Relaxed structures from a DFT study of these cases:
- rutile TiO2 with 1 Ga for Ti and 1 interstitial H in 16 formula units; lowest arrangement found, stress-free
- anatase TiO2 with 1 Ga for Ti and 1 interstitial H in 16 formula units; lowest arrangement found, stress-free

They can include metastable forms, forms that only their symmetry keeps from distorting, and reference structures, such as a clean host or a free molecule. Many lattices were held, and may come from another functional. Learned potentials proposed many of the starting structures, and made any amorphous part.

A crystal, started in the rutile structure (1 Ga, 1 H, 32 O and 15 Ti atoms), loosely relaxed in PBEsol with the lattice free:
49
Lattice="4.6563 4.5852 5.8897 4.6557 4.5854 -5.8894 -4.6197 4.5489 -5.8898" pbc="T T T"
O 0.919 8.194 -10.289
O 1.473 10.502 -8.834
O 0.918 8.193 -7.384
Ti 2.398 6.996 -7.306
O -3.192 5.927 -5.889
O 1.462 5.939 -5.902
O 3.223 7.766 -5.865
O 1.468 10.509 -5.893
Ti 2.307 6.795 -4.451
O 0.89 3.66 -4.422
O -0.877 5.491 -4.418
O 3.768 5.482 -4.412
O 0.909 8.209 -4.425
O 5.521 8.232 -4.411
O 3.782 10.074 -4.42
Ti 0.034 4.658 -2.953
O 1.43 5.919 -2.969
O 3.196 7.762 -2.962
Ti 4.463 9.073 -2.966
O -1.431 3.197 -2.946
O 3.203 3.21 -2.946
Ti 4.636 4.576 -2.94
Ti 0.149 9.114 -2.946
H 6.829 9.581 -2.947
O 6.218 10.366 -2.947
O 1.478 10.508 -2.945
Ti 2.303 2.344 -1.47
O 0.888 3.664 -1.473
O -0.867 5.491 -1.472
O 3.779 5.478 -1.477
Ga 2.331 6.831 -1.475
Ti 6.971 6.876 -1.496
O 0.905 8.216 -1.463
O 5.52 8.231 -1.479
O 3.783 10.069 -1.476
O 3.201 3.213 -0.001
Ti 4.596 4.648 0.021
Ti 0.132 4.66 0.019
O 1.462 5.931 0.031
O 3.257 7.795 0.004
O 7.856 7.802 -0.002
Ti 4.689 9.152 -0.047
Ti 6.952 6.922 1.441
Ti 2.404 7.008 1.428
Ti 2.304 2.287 1.464
O 3.787 5.501 1.475
O 3.156 3.272 2.946
O 3.788 5.498 4.416
Ti 4.628 4.61 5.844

A crystal, started in the rutile structure (GaTi15HO32), loosely relaxed in PBEsol with the lattice free:
{"group": "Cm", "cell": {"a": 12.972, "b": 11.794, "c": 9.129, "beta": 134.33}, "sites": [["Ga", "2a", 0.1217, 0.5, 0.4966], ["H", "2a", 0.3562, 0, 0.7758], ["O", "2a", 0.2787, 0.5, 0.8019], ["O", "2a", 0.2793, 0, 0.3019], ["O", "2a", 0.2796, 0.5, 0.3043], ["O", "2a", 0.2908, 0, 0.7973], ["O", "2a", 0.4642, 0, 0.6955], ["O", "2a", 0.4646, 0.5, 0.1863], ["O", "2a", 0.4678, 0, 0.1923], ["O", "2a", 0.4681, 0.5, 0.6942], ["O", "4b", 0.0276, 0.3732, 0.5046], ["O", "4b", 0.0285, 0.1251, 0.5042], ["O", "4b", 0.0289, 0.1245, 0.0026], ["O", "4b", 0.0312, 0.3753, 0.0068], ["O", "4b", 0.2154, 0.1239, 0.4896], ["O", "4b", 0.219, 0.3729, 0.4932], ["O", "4b", 0.2196, 0.3745, 0.9927], ["O", "4b", 0.2202, 0.1237, 0.9913], ["O", "4b", 0.2778, 0.2497, 0.3021], ["O", "4b", 0.281, 0.2488, 0.8057], ["O", "4b", 0.4688, 0.2501, 0.6953], ["O", "4b", 0.4697, 0.2522, 0.1942], ["Ti", "2a", 0.103, 0, 0.4718], ["Ti", "2a", 0.1314, 0, 0.009], ["Ti", "2a", 0.1377, 0.5, 0.0157], ["Ti", "4b", 0.1262, 0.2523, 0.009], ["Ti", "4b", 0.1329, 0.2432, 0.5076], ["Ti", "4b", 0.3689, 0.3754, 0.9843], ["Ti", "4b", 0.3716, 0.3741, 0.5086], ["Ti", "4b", 0.3825, 0.1299, 0.0218], ["Ti", "4b", 0.3855, 0.1249, 0.5045]]}

A crystal, started in the rutile structure (1 Ga, 1 H, 32 O and 15 Ti atoms), loosely relaxed in PBEsol with the lattice free:
49
Lattice="4.5608 4.6306 5.8916 4.5602 4.631 -5.8915 -4.5788 4.649 -5.8919" pbc="T T T"
O 0.924 8.418 -10.313
O -1.364 7.887 -8.879
Ti 2.25 7.177 -7.392
O 0.898 8.456 -7.392
Ti 2.277 11.497 -7.392
Ti -4.383 4.683 -5.861
Ti -0.007 4.698 -5.915
O 1.38 6.132 -5.926
O -1.363 7.888 -5.905
O 3.214 7.865 -5.92
O 3.196 12.487 -5.927
O 3.659 5.535 -4.455
O -0.901 5.56 -4.453
Ti 2.308 6.915 -4.471
O 0.924 8.418 -4.471
Ti 2.327 11.645 -4.528
O 0.935 3.792 -4.444
Ti -2.235 7.016 -4.364
O 5.497 8.422 -4.449
O 3.66 10.19 -4.442
O -1.346 3.234 -2.971
Ti 4.462 4.618 -2.978
Ti 0.086 4.656 -2.966
O 1.389 6.114 -2.975
O 5.936 6.092 -2.984
O -1.364 7.856 -2.967
O 3.215 7.866 -2.973
Ti 0.178 9.313 -3.03
O 5.94 10.763 -2.966
Ti 4.561 9.323 -2.938
Ga 2.289 2.338 -1.499
O 0.927 3.806 -1.499
O -0.907 5.541 -1.502
O 3.649 5.552 -1.5
Ti 2.338 7.034 -1.501
O 0.932 8.426 -1.5
O 5.547 8.469 -1.503
H 7.301 9.432 -1.499
O 3.66 10.174 -1.499
O 1.342 1.448 -0.03
Ti 4.462 4.618 -0.021
Ti 0.077 4.664 0.002
O 1.389 6.115 -0.025
O 5.936 6.093 -0.017
O 3.216 7.866 -0.027
O 3.66 5.535 1.455
Ti 2.308 6.915 1.471
O 5.903 6.079 2.921
O 3.507 5.436 4.391

A crystal, started in the rutile structure (1 Ga, 1 H, 32 O and 15 Ti atoms), loosely relaxed in PBEsol with the lattice free:
49
Lattice="4.5497 4.6226 5.8962 4.5496 4.623 -5.8964 -4.5791 4.6524 -5.8965" pbc="T T T"
O 0.885 8.401 -10.344
Ti 0.097 9.221 -8.902
O -1.381 7.83 -8.846
Ti -2.273 6.846 -7.372
O 0.886 8.409 -7.373
Ti 2.256 11.55 -7.374
Ti 2.294 7.024 -7.293
Ti 4.508 4.638 -5.894
O 1.354 6.084 -5.899
O -1.379 7.825 -5.902
O 3.177 7.84 -5.897
O 3.148 12.475 -5.902
Ti 0.076 9.243 -5.808
Ti -2.243 6.975 -4.455
O 0.912 3.76 -4.423
O -0.936 5.53 -4.424
O 3.636 5.496 -4.415
Ti 2.277 6.88 -4.381
O 0.881 8.396 -4.399
O 5.473 8.392 -4.431
O 3.623 10.165 -4.426
Ti 2.321 11.578 -4.392
O 3.179 7.833 -2.956
Ti 4.672 9.33 -2.958
O -1.357 3.223 -2.928
Ti -0.047 4.584 -2.943
O 1.342 6.109 -2.947
O 5.88 6.054 -2.934
O -1.403 7.85 -2.948
O 5.901 10.696 -2.936
O 0.978 3.812 -1.485
H 2.665 4.799 -1.485
O 3.458 5.404 -1.482
O -0.943 5.536 -1.482
Ti 2.225 7.157 -1.51
O 0.861 8.437 -1.478
O 5.468 8.382 -1.474
O 3.615 10.144 -1.478
O 1.35 1.438 0.004
Ti 0.092 4.72 -0.005
O 5.89 6.049 -0.021
O 1.332 6.092 -0.031
O 3.2 7.842 -0.03
Ti 4.562 9.204 0.018
O 3.645 5.492 1.457
Ga 2.284 6.941 1.464
Ti 4.456 4.693 2.944
O 5.902 6.06 2.939
O 3.62 5.525 4.428

A crystal, started in the rutile structure (GaTi15HO32), loosely relaxed in PBEsol with the lattice free:
{"group": "Cm", "cell": {"a": 12.964, "b": 11.793, "c": 9.125, "beta": 134.35}, "sites": [["Ga", "2a", 0.1179, 0, 0.9847], ["H", "2a", 0.3627, 0, 0.2764], ["O", "2a", 0.283, 0, 0.8014], ["O", "2a", 0.2837, 0.5, 0.3025], ["O", "2a", 0.2852, 0.5, 0.8039], ["O", "2a", 0.2952, 0, 0.2944], ["O", "2a", 0.4675, 0, 0.1953], ["O", "2a", 0.4704, 0.5, 0.6872], ["O", "2a", 0.4725, 0, 0.6915], ["O", "2a", 0.4744, 0.5, 0.1946], ["O", "4b", 0.0323, 0.1272, 0.0042], ["O", "4b", 0.0337, 0.1247, 0.5018], ["O", "4b", 0.0338, 0.3752, 0.0041], ["O", "4b", 0.0357, 0.3755, 0.5065], ["O", "4b", 0.2221, 0.1273, 0.9889], ["O", "4b", 0.2233, 0.375, 0.9937], ["O", "4b", 0.224, 0.3744, 0.4919], ["O", "4b", 0.2251, 0.1235, 0.4908], ["O", "4b", 0.2825, 0.2499, 0.801], ["O", "4b", 0.2861, 0.2494, 0.3064], ["O", "4b", 0.4738, 0.2494, 0.1947], ["O", "4b", 0.4747, 0.2517, 0.6944], ["Ti", "2a", 0.126, 0.5, 0.9963], ["Ti", "2a", 0.1345, 0, 0.5048], ["Ti", "2a", 0.1429, 0.5, 0.5154], ["Ti", "4b", 0.1297, 0.2528, 0.5067], ["Ti", "4b", 0.1368, 0.2538, 0.0121], ["Ti", "4b", 0.3731, 0.1249, 0.0012], ["Ti", "4b", 0.3805, 0.3775, 0.4974], ["Ti", "4b", 0.3846, 0.1316, 0.5164], ["Ti", "4b", 0.3894, 0.3739, 0.0077]]}

A crystal, started in the rutile structure (1 Ga, 1 H, 32 O and 15 Ti atoms), relaxed in PBEsol with the lattice free:
49
Lattice="4.6192 4.5502 5.8883 4.6213 4.5473 -5.8877 -4.6527 4.5806 -5.8861" pbc="T T T"
O 0.862 8.219 -10.31
O 1.415 10.505 -8.838
Ti -2.147 6.812 -7.375
Ti 2.193 6.857 -7.358
O 0.847 8.217 -7.367
Ti 2.398 11.388 -7.367
O -3.195 5.946 -5.906
O 1.419 5.92 -5.888
O 3.164 7.759 -5.898
O 1.413 10.5 -5.891
Ti 4.54 9.226 -5.784
O -0.912 5.51 -4.463
O 0.879 3.637 -4.434
O 3.752 5.479 -4.425
Ti -2.284 6.802 -4.444
Ti 2.293 6.869 -4.433
O 0.862 8.222 -4.425
O 5.484 8.203 -4.435
O 3.722 10.036 -4.385
O -1.469 3.207 -2.952
Ga -0.036 4.608 -2.961
Ti 4.644 4.614 -2.96
O 6.043 10.467 -2.951
O 3.196 3.207 -2.95
O 1.428 5.917 -2.943
O 3.183 7.742 -2.946
Ti 4.681 9.003 -2.943
Ti -0.006 9.153 -2.932
O 1.43 10.491 -2.948
H 0.154 2.709 -1.486
O 0.775 3.486 -1.486
O -0.899 5.5 -1.456
O 3.751 5.481 -1.48
Ti 2.247 6.793 -1.493
O 0.859 8.216 -1.478
O 5.505 8.187 -1.46
O 3.755 10.014 -1.477
Ti 0.026 0.025 -0.003
O 3.194 3.21 -0.023
Ti 4.637 4.615 0.015
O 1.411 5.9 -0.029
O 3.178 7.747 -0.002
O 7.826 7.751 -0.004
Ti 4.605 9.056 0
O 3.745 5.477 1.466
Ti 2.327 6.895 1.503
Ti 6.857 6.891 1.478
O 3.202 3.203 2.937
O 3.791 5.533 4.405

A crystal, started in the rutile structure (1 Ga, 1 H, 32 O and 15 Ti atoms), relaxed in r2SCAN+rVV10 with the lattice free:
49
Lattice="4.6107 4.5432 5.9077 4.6121 4.5414 -5.9074 -4.6427 4.5733 -5.9063" pbc="T T T"
O 0.861 8.206 -10.346
O 1.412 10.487 -8.869
Ti -2.143 6.794 -7.4
Ti 2.199 6.843 -7.386
O 0.847 8.204 -7.391
Ti 2.38 11.371 -7.392
O -3.19 5.937 -5.928
O 1.417 5.91 -5.908
O 3.162 7.749 -5.917
O 1.41 10.483 -5.909
Ti 4.527 9.215 -5.81
O -0.909 5.502 -4.474
Ti -2.288 6.796 -4.461
O 0.875 3.634 -4.441
O 3.743 5.471 -4.44
Ti 2.291 6.854 -4.445
O 0.86 8.207 -4.439
O 5.475 8.19 -4.447
O 3.715 10.024 -4.403
O -1.46 3.206 -2.96
O 3.192 3.202 -2.958
Ga -0.04 4.609 -2.972
Ti 4.634 4.598 -2.975
O 1.423 5.906 -2.951
O 3.177 7.733 -2.957
Ti 4.674 8.991 -2.953
Ti -0.009 9.13 -2.951
O 1.426 10.475 -2.956
O 6.031 10.452 -2.96
H 0.174 2.731 -1.494
O 0.783 3.496 -1.495
O -0.898 5.492 -1.463
O 3.745 5.474 -1.485
Ti 2.246 6.783 -1.499
O 0.858 8.202 -1.482
O 5.495 8.172 -1.467
O 3.751 10 -1.481
Ti 0.019 0.02 -0.011
O 3.188 3.206 -0.022
Ti 4.624 4.602 0.006
O 1.411 5.891 -0.028
O 3.174 7.737 -0.002
O 7.81 7.74 -0.004
Ti 4.602 9.047 0.01
O 3.739 5.47 1.472
Ti 2.327 6.886 1.505
Ti 6.845 6.877 1.485
O 3.195 3.198 2.947
O 3.775 5.515 4.421

A crystal, started in the rutile structure (1 Ga, 1 H, 32 O and 15 Ti atoms), relaxed in LDA with the lattice free:
49
Lattice="4.587 4.497 5.8456 4.5887 4.4953 -5.8456 -4.6176 4.5257 -5.8443" pbc="T T T"
O 0.85 8.116 -10.237
O 1.416 10.375 -8.774
Ti -2.141 6.735 -7.32
Ti 2.2 6.774 -7.31
O 0.835 8.114 -7.314
Ti 2.371 11.258 -7.315
Ti -4.59 4.546 -5.852
O -3.161 5.867 -5.866
O 3.134 7.684 -5.856
O 1.415 10.368 -5.851
O 1.416 5.84 -5.847
Ti 4.505 9.11 -5.751
O 0.865 3.582 -4.398
O 3.732 5.432 -4.395
O -0.897 5.457 -4.429
Ti -2.275 6.733 -4.408
Ti 2.282 6.771 -4.395
O 0.851 8.119 -4.393
O 5.441 8.094 -4.406
O 3.702 9.931 -4.35
O -1.466 3.185 -2.93
O 3.167 3.188 -2.928
Ga -0.036 4.549 -2.939
Ti 4.612 4.55 -2.941
O 1.422 5.834 -2.925
O 3.153 7.663 -2.924
Ti 4.646 8.906 -2.919
Ti 0.001 9.038 -2.924
O 6.008 10.334 -2.931
O 1.432 10.358 -2.924
H 0.142 2.634 -1.477
O 0.757 3.426 -1.472
O 3.732 5.432 -1.47
Ti 2.241 6.716 -1.48
O 0.845 8.11 -1.468
O 3.739 9.907 -1.469
O -0.88 5.446 -1.448
O 5.463 8.079 -1.449
O 3.164 3.191 -0.021
Ti 4.606 4.553 0.004
O 1.41 5.82 -0.024
O 3.146 7.668 -0.006
O 7.767 7.678 -0.003
Ti 4.578 8.962 0.008
O 3.726 5.429 1.456
Ti 2.314 6.803 1.483
Ti 6.819 6.805 1.466
O 3.174 3.184 2.915
O 3.78 5.5 4.374
